Relaxed structures: Ba2PbB6O12

In Ba2PbB6O12, one Ba atom in 4 was replaced by Rb, Sr or La. All runs used one cell of 42 atoms, in which the atoms and the lattice relaxed.

Ba2PbB6O12 (R-3), relaxed in r2SCAN:
{"group": "R-3", "cell": {"a": 7.23, "c": 18.669}, "sites": [["B", "18f", 0.0394, 0.826, 0.58], ["Ba", "6c", 0, 0, 0.2032], ["O", "18f", 0.0058, 0.7428, 0.9077], ["O", "18f", 0.0377, 0.8308, 0.4175], ["Pb", "3a", 0, 0, 0]]}

Rb substituting for Ba in Ba2PbB6O12 (R-3), 1 in 4, spin-polarized, relaxed in r2SCAN:
{"group": "R3", "cell": {"a": 7.259, "c": 36.51}, "sites": [["B", "9b", 0.0334, 0.2107, 0.71], ["B", "9b", 0.0444, 0.2134, 0.2066], ["B", "9b", 0.1583, 0.7041, 0.9544], ["B", "9b", 0.1706, 0.7192, 0.4616], ["Ba", "3a", 0, 0, 0.3978], ["Ba", "3a", 0, 0, 0.6031], ["Ba", "3a", 0, 0, 0.8987], ["O", "9b", 0.0132, 0.2763, 0.0438], ["O", "9b", 0.0142, 0.7649, 0.4595], ["O", "9b", 0.0356, 0.2055, 0.2889], ["O", "9b", 0.0511, 0.2099, 0.7957], ["O", "9b", 0.0731, 0.6741, 0.618], ["O", "9b", 0.0792, 0.4117, 0.2091], ["O", "9b", 0.161, 0.6983, 0.3765], ["O", "9b", 0.1684, 0.7095, 0.8725], ["Pb", "3a", 0, 0, 0.0045], ["Pb", "3a", 0, 0, 0.5], ["Rb", "3a", 0, 0, 0.1067]]}

Rb substituting for Ba in Ba2PbB6O12 (R-3), 1 in 4, spin-polarized, relaxed in PBEsol:
{"group": "R3", "cell": {"a": 7.227, "c": 36.587}, "sites": [["B", "9b", 0.0323, 0.2112, 0.7103], ["B", "9b", 0.044, 0.2142, 0.2072], ["B", "9b", 0.1573, 0.7041, 0.9538], ["B", "9b", 0.1694, 0.7186, 0.4612], ["Ba", "3a", 0, 0, 0.3986], ["Ba", "3a", 0, 0, 0.6022], ["Ba", "3a", 0, 0, 0.8996], ["O", "9b", 0.0026, 0.2552, 0.5428], ["O", "9b", 0.0104, 0.7633, 0.4593], ["O", "9b", 0.0173, 0.2787, 0.0436], ["O", "9b", 0.0358, 0.2072, 0.2881], ["O", "9b", 0.0507, 0.2115, 0.7953], ["O", "9b", 0.0759, 0.6772, 0.6179], ["O", "9b", 0.1588, 0.6975, 0.377], ["O", "9b", 0.1666, 0.7093, 0.8732], ["Pb", "3a", 0, 0, 0.0044], ["Pb", "3a", 0, 0, 0.5001], ["Rb", "3a", 0, 0, 0.1058]]}

Rb substituting for Ba in Ba2PbB6O12 (R-3), 1 in 4, spin-polarized, relaxed in r2SCAN+rVV10:
{"group": "R3", "cell": {"a": 7.243, "c": 35.59}, "sites": [["B", "9b", 0.0379, 0.8249, 0.7115], ["B", "9b", 0.0512, 0.8358, 0.2052], ["B", "9b", 0.1551, 0.4557, 0.9572], ["B", "9b", 0.1638, 0.4529, 0.4602], ["Ba", "3a", 0, 0, 0.1029], ["Ba", "3a", 0, 0, 0.3952], ["Ba", "3a", 0, 0, 0.6037], ["O", "9b", 0.0074, 0.7405, 0.0486], ["O", "9b", 0.031, 0.8268, 0.2913], ["O", "9b", 0.0426, 0.8345, 0.7946], ["O", "9b", 0.0704, 0.3892, 0.6226], ["O", "9b", 0.0788, 0.4121, 0.1238], ["O", "9b", 0.0956, 0.6783, 0.2077], ["O", "9b", 0.1633, 0.4606, 0.3766], ["O", "9b", 0.1731, 0.4567, 0.8707], ["Pb", "3a", 0, 0, 0.5001], ["Pb", "3a", 0, 0, 0.996], ["Rb", "3a", 0, 0, 0.8925]]}

Sr substituting for Ba in Ba2PbB6O12 (R-3), 1 in 4, relaxed in r2SCAN:
{"group": "R3", "cell": {"a": 7.181, "c": 37.216}, "sites": [["B", "9b", 0.0227, 0.8144, 0.2097], ["B", "9b", 0.0396, 0.825, 0.7102], ["B", "9b", 0.1603, 0.4513, 0.4575], ["B", "9b", 0.1604, 0.4509, 0.9557], ["Ba", "3a", 0, 0, 0.1025], ["Ba", "3a", 0, 0, 0.3981], ["Ba", "3a", 0, 0, 0.5993], ["O", "9b", 0.0078, 0.7451, 0.0465], ["O", "9b", 0.0271, 0.7335, 0.5463], ["O", "9b", 0.0407, 0.8315, 0.7916], ["O", "9b", 0.0411, 0.8318, 0.2907], ["O", "9b", 0.0806, 0.4091, 0.1215], ["O", "9b", 0.0806, 0.4102, 0.619], ["O", "9b", 0.1531, 0.4646, 0.8751], ["O", "9b", 0.163, 0.4584, 0.3756], ["Pb", "3a", 0, 0, 0.5002], ["Pb", "3a", 0, 0, 0.9997], ["Sr", "3a", 0, 0, 0.9016]]}

Sr substituting for Ba in Ba2PbB6O12 (R-3), 1 in 4, relaxed in PBEsol:
{"group": "R3", "cell": {"a": 7.147, "c": 37.249}, "sites": [["B", "9b", 0.0415, 0.2162, 0.2098], ["B", "9b", 0.0428, 0.2168, 0.7116], ["B", "9b", 0.1478, 0.6912, 0.4563], ["B", "9b", 0.1572, 0.7061, 0.9559], ["Ba", "3a", 0, 0, 0.4012], ["Ba", "3a", 0, 0, 0.6009], ["Ba", "3a", 0, 0, 0.8984], ["O", "9b", 0.0072, 0.257, 0.0479], ["O", "9b", 0.0091, 0.2596, 0.5453], ["O", "9b", 0.0237, 0.2046, 0.7908], ["O", "9b", 0.038, 0.21, 0.2903], ["O", "9b", 0.0711, 0.6952, 0.1202], ["O", "9b", 0.0813, 0.678, 0.6201], ["O", "9b", 0.1627, 0.7067, 0.8757], ["O", "9b", 0.1635, 0.708, 0.3768], ["Pb", "3a", 0, 0, 0.0003], ["Pb", "3a", 0, 0, 0.4995], ["Sr", "3a", 0, 0, 0.0979]]}

Sr substituting for Ba in Ba2PbB6O12 (R-3), 1 in 4, relaxed in r2SCAN+rVV10:
{"group": "R3", "cell": {"a": 7.167, "c": 36.372}, "sites": [["B", "9b", 0.0223, 0.8138, 0.2091], ["B", "9b", 0.0396, 0.8247, 0.7097], ["B", "9b", 0.1596, 0.4509, 0.9564], ["B", "9b", 0.1599, 0.451, 0.4579], ["Ba", "3a", 0, 0, 0.104], ["Ba", "3a", 0, 0, 0.397], ["Ba", "3a", 0, 0, 0.6005], ["O", "9b", 0.0081, 0.7453, 0.0468], ["O", "9b", 0.0279, 0.7334, 0.5463], ["O", "9b", 0.0404, 0.8308, 0.2918], ["O", "9b", 0.0406, 0.831, 0.7924], ["O", "9b", 0.0802, 0.4085, 0.6188], ["O", "9b", 0.0809, 0.4087, 0.1213], ["O", "9b", 0.1523, 0.4643, 0.874], ["O", "9b", 0.1626, 0.458, 0.3746], ["Pb", "3a", 0, 0, 0.0001], ["Pb", "3a", 0, 0, 0.5006], ["Sr", "3a", 0, 0, 0.9009]]}

La substituting for Ba in Ba2PbB6O12 (R-3), 1 in 4, spin-polarized, relaxed in r2SCAN:
{"group": "R3", "cell": {"a": 7.153, "c": 39.577}, "sites": [["B", "9b", 0.0464, 0.217, 0.2062], ["B", "9b", 0.0464, 0.2171, 0.719], ["B", "9b", 0.1413, 0.6775, 0.4605], ["B", "9b", 0.1622, 0.7138, 0.9482], ["Ba", "3a", 0, 0, 0.4058], ["Ba", "3a", 0, 0, 0.5989], ["Ba", "3a", 0, 0, 0.8941], ["La", "3a", 0, 0, 0.0986], ["O", "9b", 0.0009, 0.2496, 0.542], ["O", "9b", 0.0102, 0.1977, 0.7959], ["O", "9b", 0.045, 0.2113, 0.2821], ["O", "9b", 0.0563, 0.7061, 0.1225], ["O", "9b", 0.0816, 0.4147, 0.7247], ["O", "9b", 0.085, 0.6685, 0.6124], ["O", "9b", 0.1666, 0.7113, 0.3838], ["O", "9b", 0.1668, 0.7114, 0.8719], ["Pb", "3a", 0, 0, 0.502], ["Pb", "3a", 0, 0, 0.9929]]}

La substituting for Ba in Ba2PbB6O12 (R-3), 1 in 4, spin-polarized, relaxed in PBEsol:
{"group": "R3", "cell": {"a": 7.117, "c": 39.208}, "sites": [["B", "9b", 0.0453, 0.2178, 0.207], ["B", "9b", 0.0472, 0.2185, 0.7182], ["B", "9b", 0.1414, 0.6797, 0.4595], ["B", "9b", 0.1607, 0.713, 0.9491], ["Ba", "3a", 0, 0, 0.4052], ["Ba", "3a", 0, 0, 0.599], ["Ba", "3a", 0, 0, 0.8954], ["La", "3a", 0, 0, 0.0981], ["O", "9b", 0.0021, 0.2504, 0.0572], ["O", "9b", 0.0055, 0.2521, 0.5426], ["O", "9b", 0.0124, 0.2004, 0.7948], ["O", "9b", 0.0445, 0.213, 0.283], ["O", "9b", 0.0612, 0.7075, 0.1218], ["O", "9b", 0.0872, 0.6728, 0.6134], ["O", "9b", 0.1645, 0.7106, 0.8727], ["O", "9b", 0.1654, 0.7123, 0.383], ["Pb", "3a", 0, 0, 0.5019], ["Pb", "3a", 0, 0, 0.9937]]}

La substituting for Ba in Ba2PbB6O12 (R-3), 1 in 4, spin-polarized, relaxed in r2SCAN+rVV10:
{"group": "R3", "cell": {"a": 7.131, "c": 38.583}, "sites": [["B", "9b", 0.0457, 0.2174, 0.2059], ["B", "9b", 0.0475, 0.2181, 0.718], ["B", "9b", 0.1419, 0.6794, 0.4609], ["B", "9b", 0.1619, 0.714, 0.949], ["Ba", "3a", 0, 0, 0.4041], ["Ba", "3a", 0, 0, 0.6], ["Ba", "3a", 0, 0, 0.8934], ["La", "3a", 0, 0, 0.0996], ["O", "9b", 0.0026, 0.251, 0.5423], ["O", "9b", 0.012, 0.1992, 0.7966], ["O", "9b", 0.0452, 0.212, 0.2831], ["O", "9b", 0.0584, 0.7051, 0.1224], ["O", "9b", 0.0833, 0.4162, 0.7242], ["O", "9b", 0.086, 0.6693, 0.6129], ["O", "9b", 0.1657, 0.7107, 0.8712], ["O", "9b", 0.1666, 0.7123, 0.3827], ["Pb", "3a", 0, 0, 0.5014], ["Pb", "3a", 0, 0, 0.9939]]}
